Relaxed structures: C2221 BaNb2O6(010) on I41/amd TiO2(101)

1 cell of BaNb2O6(010) on 4 of TiO2(101), with [100] along [010]; the film is strained by −0.5% and −2.3% in the plane and +0.7% along its normal. The learned potential PET-MAD placed the film on the substrate, for up to three pairs of terminations. DFT then relaxed up to 6 Å on each side of the interface, with the rest of the substrate held and the rest of the film rigid, and the same atoms of each slab alone.

The interface (12 Ba, 24 Nb, 168 O and 48 Ti atoms), relaxed in r2SCAN+rVV10:
252
Lattice="-7.5706 0 0 0 -10.2416 0 0 0 53.76" pbc="T T F"
O -3.79 -9.292 7.134
O -0.004 -9.292 7.134
O -5.682 -4.171 7.134
O -1.897 -4.171 7.134
O -5.68 -7.179 7.767
O -1.895 -7.179 7.767
O -3.788 -2.058 7.767
O -0.002 -2.058 7.767
Ti -3.789 -7.681 7.988
Ti -0.004 -7.681 7.988
Ti -5.682 -2.56 7.988
Ti -1.896 -2.56 7.988
O -3.788 -5.726 8.538
O -0.003 -5.726 8.538
O -5.681 -0.605 8.538
O -1.896 -0.605 8.538
Ti -5.687 -5.349 8.556
Ti -1.901 -5.349 8.556
Ti -3.794 -0.228 8.556
Ti -0.009 -0.228 8.556
O -3.787 -8.616 9.497
O -0.002 -8.616 9.497
O -5.68 -3.495 9.497
O -1.895 -3.495 9.497
O -5.679 -5.74 10.595
O -1.894 -5.74 10.595
O -3.787 -0.619 10.595
O -0.001 -0.619 10.595
Ti -7.567 -9.104 11.392
Ti -3.781 -9.104 11.392
Ti -5.674 -3.983 11.392
Ti -1.889 -3.983 11.392
O -5.678 -8.701 11.518
O -1.893 -8.701 11.518
O -3.785 -3.581 11.518
O 0 -3.581 11.518
O -3.785 -7.223 12.073
O 0 -7.223 12.073
O -5.678 -2.102 12.073
O -1.893 -2.102 12.073
Ti -5.678 -6.856 12.219
Ti -1.893 -6.856 12.219
Ti -3.785 -1.735 12.219
Ti 0 -1.735 12.219
O -3.785 -10.133 12.953
O 0 -10.133 12.953
O -5.678 -5.012 12.953
O -1.893 -5.012 12.953
O -5.678 -7.189 14.124
O -1.893 -7.189 14.124
O -3.785 -2.068 14.124
O 0 -2.068 14.124
Ti -5.678 -5.345 14.857
Ti -1.893 -5.345 14.857
Ti -3.785 -0.224 14.857
Ti 0 -0.224 14.857
O -5.678 -10.099 15.003
O -1.893 -10.099 15.003
O -3.785 -4.978 15.003
O 0 -4.978 15.003
O -3.785 -8.622 15.591
O 0 -8.622 15.591
O -5.678 -3.501 15.591
O -1.893 -3.501 15.591
Ti -5.678 -8.255 15.737
Ti -1.893 -8.255 15.737
Ti -3.785 -3.134 15.737
Ti 0 -3.134 15.737
O -5.678 -6.411 16.47
O -1.893 -6.411 16.47
O -3.785 -1.291 16.47
O 0 -1.291 16.47
O -5.678 -8.588 17.641
O -1.893 -8.588 17.641
O -3.785 -3.467 17.641
O 0 -3.467 17.641
Ti -5.678 -6.744 18.375
Ti -1.893 -6.744 18.375
Ti -3.785 -1.623 18.375
Ti 0 -1.623 18.375
O -3.785 -6.377 18.521
O 0 -6.377 18.521
O -5.678 -1.256 18.521
O -1.893 -1.256 18.521
O -3.785 -10.021 19.108
O 0 -10.021 19.108
O -5.678 -4.9 19.108
O -1.893 -4.9 19.108
Ti -5.678 -9.654 19.254
Ti -1.893 -9.654 19.254
Ti -3.785 -4.533 19.254
Ti 0 -4.533 19.254
O -5.678 -7.81 19.987
O -1.893 -7.81 19.987
O -3.785 -2.69 19.987
O 0 -2.69 19.987
O -5.678 -9.987 21.159
O -1.893 -9.987 21.159
O -3.785 -4.866 21.159
O 0 -4.866 21.159
Ti -5.678 -8.143 21.892
Ti -1.893 -8.143 21.892
Ti -3.785 -3.022 21.892
Ti 0 -3.022 21.892
O -7.569 -7.768 22.01
O -3.779 -7.786 22.043
O -5.684 -2.674 22.036
O -1.888 -2.662 22.004
O -5.674 -6.295 22.587
O -1.888 -6.308 22.624
O -3.791 -1.175 22.568
O -0.001 -1.198 22.637
Ti -7.566 -5.923 22.69
Ti -1.894 -0.797 22.702
Ti -3.785 -5.902 22.765
Ti -5.673 -0.79 22.78
O -1.842 -9.255 23.492
O -5.694 -9.245 23.508
O -3.76 -4.103 23.515
O -0.016 -4.116 23.523
O -7.514 -6.301 24.597
O -2.015 -1.241 24.591
O -3.827 -6.311 24.658
O -5.623 -1.232 24.682
Ti -0.002 -4.42 25.441
Ti -5.658 -9.663 25.511
Ti -1.862 -9.608 25.466
O -3.776 -9.2 25.504
Ti -3.783 -4.498 25.507
O -7.538 -9.251 25.56
O -5.679 -4.145 25.599
O -1.887 -4.126 25.593
Ti -7.541 -7.287 26.06
O -0.037 -2.597 26.085
Ti -1.909 -2.134 26.134
O -1.842 -7.764 26.163
Ti -3.743 -7.37 26.221
O -5.696 -7.749 26.323
O -3.775 -2.679 26.439
Ti -5.667 -2.186 26.357
O -1.837 -0.507 26.919
O -3.675 -5.583 27.015
O -5.639 -0.496 27.021
O -0.026 -5.747 27.074
O -3.725 -7.94 28.052
O -6.14 -3.061 28.124
Ba -5.472 -5.737 28.885
O -1.605 -2.887 29.239
O -3.219 -0.51 29.248
O -0.073 -0.653 29.317
O -1.512 -8.464 29.399
Ba -1.653 -5.686 29.52
Nb -3.615 -8.914 29.591
O -5.517 -9.108 29.665
Nb -6.912 -2.404 29.663
Nb -7.453 -9.155 29.992
Nb -3.193 -2.254 29.997
O -5.246 -1.855 30.276
O -7.006 -4.224 30.485
O -3.765 -4.129 30.517
O -7.054 -7.164 30.625
O -3.757 -7.084 30.566
O -3.261 -9.377 31.643
O -7.543 -9.463 31.801
O -7.52 -2.033 31.757
O -2.964 -1.992 31.792
O -1.597 -4.39 32.201
O -1.584 -7.099 32.297
Nb -3.39 -7.614 32.409
Nb -7.391 -3.797 32.411
Nb -7.138 -7.401 32.543
Nb -3.597 -4.004 32.524
O -5.363 -3.429 32.74
O -5.368 -8.007 32.778
Ba -5.339 -0.614 32.75
O -3.817 -5.728 33.234
O -6.923 -5.678 33.269
Ba -1.563 -0.537 33.456
O -3.017 -8.303 34.221
O -0.177 -8.299 34.224
O -3.012 -3.181 34.222
O -0.175 -3.179 34.222
Ba -1.596 -5.742 35.086
O -6.951 -0.625 35.207
O -3.808 -0.614 35.206
O -5.37 -8.582 35.67
O -5.39 -2.896 35.671
Ba -5.381 -5.741 35.811
Nb -7.152 -9.048 35.934
Nb -3.606 -2.433 35.933
Nb -3.392 -9.069 35.98
Nb -7.367 -2.412 35.976
O -1.594 -9.518 36.204
O -1.595 -1.962 36.205
O -7.553 -7.192 36.715
O -3.214 -7.183 36.735
O -7.548 -4.298 36.734
O -3.208 -4.289 36.714
O -6.998 -9.419 37.874
O -3.766 -9.411 37.894
O -6.994 -2.073 37.893
O -3.763 -2.063 37.875
O -5.38 -7.083 38.405
O -5.381 -4.4 38.405
Nb -7.179 -7.531 38.629
Nb -3.582 -3.952 38.628
Nb -3.368 -7.555 38.676
Nb -7.392 -3.925 38.674
Ba -1.594 -0.621 38.796
O -1.585 -8.019 38.938
O -1.606 -3.464 38.939
O -3.163 -5.736 39.401
O -0.025 -5.746 39.401
Ba -5.38 -0.62 39.519
O -6.803 -8.303 40.385
O -3.963 -8.299 40.387
O -6.797 -3.181 40.386
O -3.96 -3.179 40.385
Ba -5.38 -5.735 41.237
O -3.147 -0.596 41.364
O -0.041 -0.646 41.364
Ba -1.596 -5.743 41.75
O -1.601 -8.561 41.835
O -1.59 -2.928 41.835
Nb -7.383 -9.188 42.085
Nb -3.377 -2.294 42.086
Nb -3.554 -8.869 42.198
Nb -7.206 -2.614 42.197
O -5.386 -9.462 42.356
O -5.376 -2.022 42.357
O -3.695 -7.177 42.949
O -7.045 -7.065 42.863
O -3.715 -4.42 42.867
O -7.065 -4.306 42.944
O -7.529 -9.383 44.009
O -3.232 -2.099 44.008
O -3.221 -9.452 44.072
O -7.546 -2.031 44.072
Nb -7.149 -7.33 44.68
Nb -3.613 -4.152 44.683
Ba -5.382 -0.621 44.747
O -1.455 -7.496 45.107
O -1.739 -3.977 45.119
Nb -3.406 -7.803 45.225
Nb -7.359 -3.674 45.226
O -5.504 -8.068 45.258
O -5.259 -3.415 45.254
O -3.75 -5.862 45.458
O -7.014 -5.62 45.454
Ba -1.595 -0.62 45.522
O -3.261 -8.842 46.647
O -7.495 -2.631 46.646

The strained slab of C2221 BaNb2O6(010) alone (12 Ba, 24 Nb and 72 O atoms), relaxed in r2SCAN+rVV10:
108
Lattice="-7.5706 0 0 0 -10.2416 0 0 0 32" pbc="T T F"
O -3.721 -7.786 6.642
O -7.028 -3.701 6.642
Ba -5.377 -5.746 7.759
O -7.549 -0.739 7.866
O -3.206 -0.509 7.866
O -1.477 -8.523 8.049
O -1.706 -2.968 8.049
Nb -3.562 -8.8 8.075
Nb -7.192 -2.69 8.076
O -5.514 -9.122 8.207
O -5.241 -2.365 8.213
Nb -7.397 -9.272 8.617
Ba -1.592 -5.746 8.562
Nb -3.356 -2.218 8.617
O -3.756 -7.154 9.225
O -6.998 -4.338 9.225
O -7.012 -7.213 9.292
O -3.742 -4.277 9.291
O -7.504 -9.534 10.438
O -3.267 -9.44 10.368
O -7.488 -2.052 10.37
O -3.248 -1.957 10.438
O -1.591 -7.148 10.936
O -1.592 -4.345 10.935
Nb -3.429 -7.745 11.111
Nb -7.325 -3.748 11.11
Nb -7.175 -7.434 11.213
Nb -3.578 -4.059 11.212
O -5.372 -8.05 11.463
O -5.381 -3.442 11.463
Ba -5.376 -0.626 11.527
O -3.813 -5.768 11.921
O -6.94 -5.725 11.922
Ba -1.591 -0.624 12.076
O -3.013 -8.309 12.919
O -0.174 -8.305 12.922
O -3.008 -3.187 12.921
O -0.171 -3.184 12.92
Ba -1.592 -5.748 13.784
O -6.947 -0.631 13.906
O -3.805 -0.62 13.904
O -5.366 -8.588 14.368
O -5.387 -2.902 14.369
Ba -5.378 -5.747 14.509
Nb -7.148 -9.054 14.632
Nb -3.602 -2.439 14.631
Nb -3.389 -9.075 14.678
Nb -7.363 -2.417 14.674
O -1.59 -9.524 14.903
O -1.592 -1.968 14.903
O -7.55 -7.198 15.414
O -3.21 -7.189 15.433
O -7.544 -4.304 15.432
O -3.204 -4.295 15.412
O -6.994 -9.425 16.572
O -3.762 -9.417 16.592
O -6.99 -2.079 16.591
O -3.759 -2.069 16.573
O -5.376 -7.089 17.103
O -5.377 -4.406 17.104
Nb -7.175 -7.537 17.327
Nb -3.578 -3.958 17.327
Nb -3.364 -7.561 17.375
Nb -7.389 -3.931 17.373
Ba -1.59 -0.626 17.494
O -1.582 -8.025 17.636
O -1.603 -3.47 17.638
O -0.021 -5.752 18.099
O -3.159 -5.741 18.099
Ba -5.376 -0.625 18.218
O -6.799 -8.309 19.083
O -3.959 -8.305 19.086
O -6.793 -3.187 19.084
O -3.956 -3.184 19.083
Ba -5.376 -5.741 19.936
O -0.037 -0.651 20.063
O -3.144 -0.601 20.063
Ba -1.592 -5.749 20.448
O -1.598 -8.567 20.533
O -1.586 -2.934 20.534
Nb -7.379 -9.193 20.783
Nb -3.373 -2.3 20.784
Nb -3.55 -8.874 20.896
Nb -7.203 -2.62 20.895
O -5.382 -9.468 21.054
O -5.372 -2.028 21.055
O -3.691 -7.183 21.647
O -7.041 -7.071 21.561
O -3.711 -4.426 21.565
O -7.061 -4.312 21.643
O -7.525 -9.388 22.707
O -3.229 -2.104 22.706
O -3.217 -9.458 22.77
O -7.542 -2.037 22.771
Nb -7.146 -7.336 23.379
Nb -3.609 -4.158 23.381
Ba -5.378 -0.627 23.445
O -1.451 -7.502 23.805
O -1.736 -3.983 23.817
Nb -3.402 -7.809 23.923
Nb -7.355 -3.68 23.924
O -5.5 -8.074 23.956
O -5.255 -3.421 23.952
O -3.746 -5.868 24.157
O -7.01 -5.625 24.152
Ba -1.591 -0.626 24.22
O -3.257 -8.848 25.345
O -7.491 -2.637 25.344
